Relaxed structures: Pmn21 Ag3PSe4(010) on Fm-3m SrF2(111)

1 cell of Ag3PSe4(010) on 4 of SrF2(111), with [001] along [1-21]; the film is strained by +3.7% and +2.4% in the plane and −3.7% along its normal. The learned potential PET-MAD placed the film on the substrate, for up to three pairs of terminations. DFT then relaxed up to 6 Å on each side of the interface, with the rest of the substrate held and the rest of the film rigid, and the same atoms of each slab alone.

The strained slab of Pmn21 Ag3PSe4(010) alone (24 Ag, 8 P and 32 Se atoms), relaxed in r2SCAN+rVV10:
64
Lattice="0 7.0715 0 -8.1655 0 0 0 0 40.32" pbc="T T F"
Se -5.931 5.383 7.445
Se -2.282 5.388 7.387
Se -4.046 2.435 8.253
Ag -2.051 0.626 8.435
Ag -6.034 0.676 8.41
P -4.093 4.688 8.483
Ag -0.063 4.923 8.838
Se -8.147 2.07 9.08
Se -4.048 5.566 10.552
Ag -4.076 1.241 10.652
P -8.139 1.168 11.109
Se -8.117 5.999 11.279
Ag -5.965 4.456 11.882
Ag -2.104 4.455 11.859
Se -1.821 1.873 12.148
Se -6.31 1.899 12.171
Se -5.901 5.411 14.392
Se -2.223 5.424 14.361
Ag -6.194 0.924 14.667
Ag -1.888 0.91 14.653
Se -4.036 2.459 15.319
P -4.055 4.693 15.441
Ag -0.024 4.824 15.754
Se -8.138 2.072 15.969
Se -4.047 5.61 17.468
Ag -4.108 1.295 17.692
P -8.14 1.161 17.997
Se -8.114 6 18.121
Ag -5.965 4.456 18.784
Ag -2.104 4.455 18.762
Se -6.31 1.899 19.073
Se -1.821 1.873 19.051
Se -5.901 5.411 21.294
Se -2.223 5.424 21.264
Ag -6.194 0.924 21.57
Ag -1.888 0.91 21.555
Se -4.036 2.459 22.222
P -4.055 4.693 22.344
Ag -0.024 4.824 22.657
Se -8.138 2.072 22.871
Se -4.047 5.61 24.371
Ag -4.108 1.295 24.595
P -8.14 1.161 24.9
Se -8.114 6 25.024
Ag -5.965 4.456 25.687
Ag -2.104 4.455 25.665
Se -6.31 1.899 25.976
Se -1.821 1.873 25.954
Se -5.901 5.411 28.197
Se -2.223 5.424 28.166
Ag -6.194 0.924 28.472
Ag -1.888 0.91 28.458
Se -4.042 2.461 29.056
P -4.053 4.693 29.222
Ag -8.162 4.768 29.705
Se -8.138 2.009 29.808
Se -4.066 5.582 31.255
Ag -4.121 1.389 31.485
P -0.002 1.118 31.878
Ag -6.12 4.142 31.911
Ag -1.988 4.168 31.938
Se -8.14 5.953 32.102
Se -1.832 1.822 32.934
Se -6.353 1.833 32.963
